Relaxed structures from a DFT study of Si(CH3)2 adsorbed on Al-terminated θ-CuAl2(001)

They can include metastable forms and reference structures, such as a clean host or a free molecule. Learned potentials proposed many of the starting structures, and made any amorphous part.

A slab (Al64C2Cu24H6Si), relaxed in rev-vdW-DF2 with the first 48 atoms held:
97
Lattice="12.0884 0 0 0 12.0884 0 0 0 25" pbc="T T F"
Al 3.979 0.957 6
Al 10.023 0.957 6
Al 0.957 2.065 6
Al 7.001 2.065 6
Al 5.088 3.979 6
Al 11.132 3.979 6
Al 2.065 5.088 6
Al 8.11 5.088 6
Al 3.979 7.001 6
Al 10.023 7.001 6
Al 0.957 8.11 6
Al 7.001 8.11 6
Al 5.088 10.023 6
Al 11.132 10.023 6
Al 2.065 11.132 6
Al 8.11 11.132 6
Cu 0 0 7.218
Cu 6.044 0 7.218
Cu 3.022 3.022 7.218
Cu 9.066 3.022 7.218
Cu 0 6.044 7.218
Cu 6.044 6.044 7.218
Cu 3.022 9.066 7.218
Cu 9.066 9.066 7.218
Al 2.065 0.957 8.435
Al 8.11 0.957 8.435
Al 5.088 2.065 8.435
Al 11.132 2.065 8.435
Al 0.957 3.979 8.435
Al 7.001 3.979 8.435
Al 3.979 5.088 8.435
Al 10.023 5.088 8.435
Al 2.065 7.001 8.435
Al 8.11 7.001 8.435
Al 5.088 8.11 8.435
Al 11.132 8.11 8.435
Al 0.957 10.023 8.435
Al 7.001 10.023 8.435
Al 3.979 11.132 8.435
Al 10.023 11.132 8.435
Cu 0 0 9.653
Cu 6.044 0 9.653
Cu 3.022 3.022 9.653
Cu 9.066 3.022 9.653
Cu 0 6.044 9.653
Cu 6.044 6.044 9.653
Cu 3.022 9.066 9.653
Cu 9.066 9.066 9.653
Al 9.974 0.908 10.813
Al 3.961 0.958 10.814
Al 0.942 2.08 10.809
Al 6.982 2.069 10.808
Al 5.106 3.975 10.808
Al 11.146 3.964 10.81
Al 2.114 5.136 10.813
Al 8.127 5.086 10.814
Al 4.024 7.047 10.843
Al 10.024 6.983 10.814
Al 0.953 8.128 10.808
Al 11.136 10.004 10.808
Al 2.064 11.149 10.814
Al 8.064 11.086 10.842
Al 6.976 8.135 10.875
Al 5.112 9.998 10.875
Cu 3.025 3.049 12.118
Cu 9.064 2.995 12.119
Cu 0.027 6.047 12.119
Cu 6.069 6.057 12.131
Cu 9.053 9.041 12.131
Cu 3.036 9.091 12.131
Cu 6.019 12.075 12.131
Cu 12.061 12.086 12.119
Al 8.232 6.877 13.042
Al 3.853 11.257 13.041
Al 8.117 0.938 13.105
Al 2.016 1.006 13.139
Al 5.106 2.103 13.108
Al 11.163 2.096 13.086
Al 0.927 3.949 13.087
Al 6.984 3.941 13.109
Al 10.071 5.04 13.138
Al 3.97 5.105 13.107
Al 2.083 6.993 13.106
Al 11.171 8.128 13.108
Al 0.92 10.006 13.109
Al 10.004 11.14 13.105
Al 4.811 7.832 13.383
Al 7.272 10.293 13.378
Si 6.04 9.066 15.147
H 4.28 10.813 15.738
H 7.783 7.309 15.76
C 7.111 7.996 16.298
C 4.965 10.147 16.285
H 6.465 7.385 16.949
H 7.736 8.639 16.938
H 4.353 9.506 16.939
H 5.604 10.778 16.924

A slab (Al64C2Cu24H6Si), relaxed in rev-vdW-DF2 with the first 48 atoms held:
97
Lattice="12.0884 0 0 0 12.0884 0 0 0 25" pbc="T T F"
Al 3.979 0.957 6
Al 10.023 0.957 6
Al 0.957 2.065 6
Al 7.001 2.065 6
Al 5.088 3.979 6
Al 11.132 3.979 6
Al 2.065 5.088 6
Al 8.11 5.088 6
Al 3.979 7.001 6
Al 10.023 7.001 6
Al 0.957 8.11 6
Al 7.001 8.11 6
Al 5.088 10.023 6
Al 11.132 10.023 6
Al 2.065 11.132 6
Al 8.11 11.132 6
Cu 0 0 7.218
Cu 6.044 0 7.218
Cu 3.022 3.022 7.218
Cu 9.066 3.022 7.218
Cu 0 6.044 7.218
Cu 6.044 6.044 7.218
Cu 3.022 9.066 7.218
Cu 9.066 9.066 7.218
Al 2.065 0.957 8.435
Al 8.11 0.957 8.435
Al 5.088 2.065 8.435
Al 11.132 2.065 8.435
Al 0.957 3.979 8.435
Al 7.001 3.979 8.435
Al 3.979 5.088 8.435
Al 10.023 5.088 8.435
Al 2.065 7.001 8.435
Al 8.11 7.001 8.435
Al 5.088 8.11 8.435
Al 11.132 8.11 8.435
Al 0.957 10.023 8.435
Al 7.001 10.023 8.435
Al 3.979 11.132 8.435
Al 10.023 11.132 8.435
Cu 0 0 9.653
Cu 6.044 0 9.653
Cu 3.022 3.022 9.653
Cu 9.066 3.022 9.653
Cu 0 6.044 9.653
Cu 6.044 6.044 9.653
Cu 3.022 9.066 9.653
Cu 9.066 9.066 9.653
Al 10.001 0.954 10.813
Al 0.976 2.049 10.847
Al 6.98 2.061 10.791
Al 5.093 3.945 10.801
Al 11.151 3.952 10.804
Al 2.085 5.103 10.799
Al 3.982 6.986 10.811
Al 10.011 6.985 10.82
Al 0.954 8.127 10.82
Al 6.997 8.109 10.815
Al 5.099 10.009 10.814
Al 11.148 10.022 10.831
Al 8.109 11.147 10.818
Al 2.083 11.177 10.775
Al 3.977 1.001 10.903
Al 8.107 5.076 10.851
Cu 12.07 0.01 12.13
Cu 3.021 3.026 12.105
Cu 9.039 3.023 12.133
Cu 6.062 6.001 12.134
Cu 0.009 6.054 12.124
Cu 3.04 9.056 12.121
Cu 9.083 9.072 12.128
Cu 6.003 12.084 12.142
Al 6.807 3.759 13.049
Al 3.81 11.228 12.988
Al 8.052 0.968 13.142
Al 11.129 2.112 13.101
Al 0.93 3.966 13.083
Al 3.969 5.084 13.106
Al 10.007 5.113 13.106
Al 2.122 6.957 13.097
Al 8.155 6.972 13.108
Al 5.138 8.106 13.104
Al 11.222 8.19 13.084
Al 6.975 9.981 13.105
Al 0.993 10.063 13.132
Al 9.934 11.207 13.087
Al 1.807 1.136 13.397
Al 4.917 1.893 13.499
Si 3.312 1.411 15.351
H 2.761 3.83 15.846
H 3.791 11.097 16.021
C 2.938 2.923 16.445
C 3.574 12.041 16.543
H 2.045 2.742 17.065
H 3.788 3.12 17.119
H 4.419 0.17 17.216
H 2.677 11.889 17.164

A slab (Al64C2Cu24H6Si), relaxed in rev-vdW-DF2 with the first 48 atoms held:
97
Lattice="12.0884 0 0 0 12.0884 0 0 0 25" pbc="T T F"
Al 3.979 0.957 6
Al 10.023 0.957 6
Al 0.957 2.065 6
Al 7.001 2.065 6
Al 5.088 3.979 6
Al 11.132 3.979 6
Al 2.065 5.088 6
Al 8.11 5.088 6
Al 3.979 7.001 6
Al 10.023 7.001 6
Al 0.957 8.11 6
Al 7.001 8.11 6
Al 5.088 10.023 6
Al 11.132 10.023 6
Al 2.065 11.132 6
Al 8.11 11.132 6
Cu 0 0 7.218
Cu 6.044 0 7.218
Cu 3.022 3.022 7.218
Cu 9.066 3.022 7.218
Cu 0 6.044 7.218
Cu 6.044 6.044 7.218
Cu 3.022 9.066 7.218
Cu 9.066 9.066 7.218
Al 2.065 0.957 8.435
Al 8.11 0.957 8.435
Al 5.088 2.065 8.435
Al 11.132 2.065 8.435
Al 0.957 3.979 8.435
Al 7.001 3.979 8.435
Al 3.979 5.088 8.435
Al 10.023 5.088 8.435
Al 2.065 7.001 8.435
Al 8.11 7.001 8.435
Al 5.088 8.11 8.435
Al 11.132 8.11 8.435
Al 0.957 10.023 8.435
Al 7.001 10.023 8.435
Al 3.979 11.132 8.435
Al 10.023 11.132 8.435
Cu 0 0 9.653
Cu 6.044 0 9.653
Cu 3.022 3.022 9.653
Cu 9.066 3.022 9.653
Cu 0 6.044 9.653
Cu 6.044 6.044 9.653
Cu 3.022 9.066 9.653
Cu 9.066 9.066 9.653
Al 10.028 0.936 10.79
Al 3.98 0.953 10.815
Al 0.942 2.065 10.818
Al 5.104 3.967 10.819
Al 11.135 3.956 10.813
Al 2.067 5.104 10.831
Al 8.137 5.107 10.805
Al 3.962 6.998 10.821
Al 10.039 7.02 10.847
Al 0.911 8.127 10.775
Al 6.986 8.129 10.8
Al 5.103 10.027 10.811
Al 2.08 11.144 10.813
Al 8.143 11.137 10.801
Al 7.012 2.063 10.851
Al 11.087 10.021 10.903
Cu 6.088 0.017 12.134
Cu 3.017 3.039 12.128
Cu 9.066 2.995 12.133
Cu 12.079 6.025 12.13
Cu 6.035 6.053 12.124
Cu 3.033 9.084 12.121
Cu 9.062 9.065 12.105
Cu 0.004 12.047 12.141
Al 8.33 0.763 13.049
Al 0.861 9.855 12.986
Al 2.107 0.931 13.105
Al 11.122 2.009 13.142
Al 5.117 2.11 13.108
Al 0.882 3.891 13.087
Al 6.976 3.963 13.106
Al 9.977 5.085 13.101
Al 3.9 5.177 13.084
Al 2.028 7.035 13.13
Al 8.123 6.974 13.084
Al 5.132 8.166 13.097
Al 7.005 10.013 13.107
Al 3.982 11.182 13.104
Al 10.954 7.852 13.395
Al 10.196 10.961 13.499
Si 10.691 9.359 15.349
H 8.276 8.807 15.86
H 1.008 9.849 16.003
C 9.187 8.98 16.454
C 0.069 9.623 16.53
H 9.373 8.083 17.067
H 0.233 8.726 17.148
H 8.996 9.826 17.133
H 11.94 10.464 17.208

A slab (Al64C2Cu24H6Si), relaxed in rev-vdW-DF2 with the first 48 atoms held:
97
Lattice="12.0884 0 0 0 12.0884 0 0 0 25" pbc="T T F"
Al 3.979 0.957 6
Al 10.023 0.957 6
Al 0.957 2.065 6
Al 7.001 2.065 6
Al 5.088 3.979 6
Al 11.132 3.979 6
Al 2.065 5.088 6
Al 8.11 5.088 6
Al 3.979 7.001 6
Al 10.023 7.001 6
Al 0.957 8.11 6
Al 7.001 8.11 6
Al 5.088 10.023 6
Al 11.132 10.023 6
Al 2.065 11.132 6
Al 8.11 11.132 6
Cu 0 0 7.218
Cu 6.044 0 7.218
Cu 3.022 3.022 7.218
Cu 9.066 3.022 7.218
Cu 0 6.044 7.218
Cu 6.044 6.044 7.218
Cu 3.022 9.066 7.218
Cu 9.066 9.066 7.218
Al 2.065 0.957 8.435
Al 8.11 0.957 8.435
Al 5.088 2.065 8.435
Al 11.132 2.065 8.435
Al 0.957 3.979 8.435
Al 7.001 3.979 8.435
Al 3.979 5.088 8.435
Al 10.023 5.088 8.435
Al 2.065 7.001 8.435
Al 8.11 7.001 8.435
Al 5.088 8.11 8.435
Al 11.132 8.11 8.435
Al 0.957 10.023 8.435
Al 7.001 10.023 8.435
Al 3.979 11.132 8.435
Al 10.023 11.132 8.435
Cu 0 0 9.653
Cu 6.044 0 9.653
Cu 3.022 3.022 9.653
Cu 9.066 3.022 9.653
Cu 0 6.044 9.653
Cu 6.044 6.044 9.653
Cu 3.022 9.066 9.653
Cu 9.066 9.066 9.653
Al 3.984 0.936 10.79
Al 10.024 0.953 10.815
Al 6.986 2.065 10.818
Al 5.091 3.956 10.813
Al 11.148 3.967 10.819
Al 2.093 5.107 10.804
Al 8.11 5.104 10.831
Al 3.995 7.02 10.848
Al 10.005 6.998 10.82
Al 0.941 8.129 10.799
Al 6.955 8.127 10.775
Al 11.147 10.027 10.81
Al 2.099 11.137 10.8
Al 8.124 11.143 10.815
Al 0.968 2.062 10.851
Al 5.043 10.02 10.903
Cu 0.044 0.018 12.134
Cu 3.021 2.994 12.133
Cu 9.06 3.039 12.128
Cu 6.034 6.025 12.13
Cu 12.078 6.053 12.124
Cu 3.018 9.064 12.105
Cu 9.077 9.084 12.12
Cu 6.049 12.046 12.142
Al 2.288 0.76 13.049
Al 6.904 9.853 12.988
Al 8.152 0.931 13.105
Al 5.077 2.007 13.142
Al 11.161 2.111 13.108
Al 6.925 3.89 13.087
Al 0.932 3.964 13.106
Al 3.932 5.084 13.101
Al 9.942 5.178 13.083
Al 2.079 6.973 13.082
Al 8.07 7.037 13.131
Al 11.175 8.165 13.098
Al 0.96 10.012 13.105
Al 10.027 11.182 13.104
Al 4.909 7.852 13.397
Al 4.155 10.957 13.503
Si 4.632 9.35 15.355
H 2.21 8.807 15.844
H 7.033 9.828 16.026
C 3.116 8.978 16.445
C 6.089 9.608 16.548
H 3.293 8.082 17.062
H 2.922 9.827 17.121
H 6.244 8.71 17.168
H 5.872 10.451 17.224
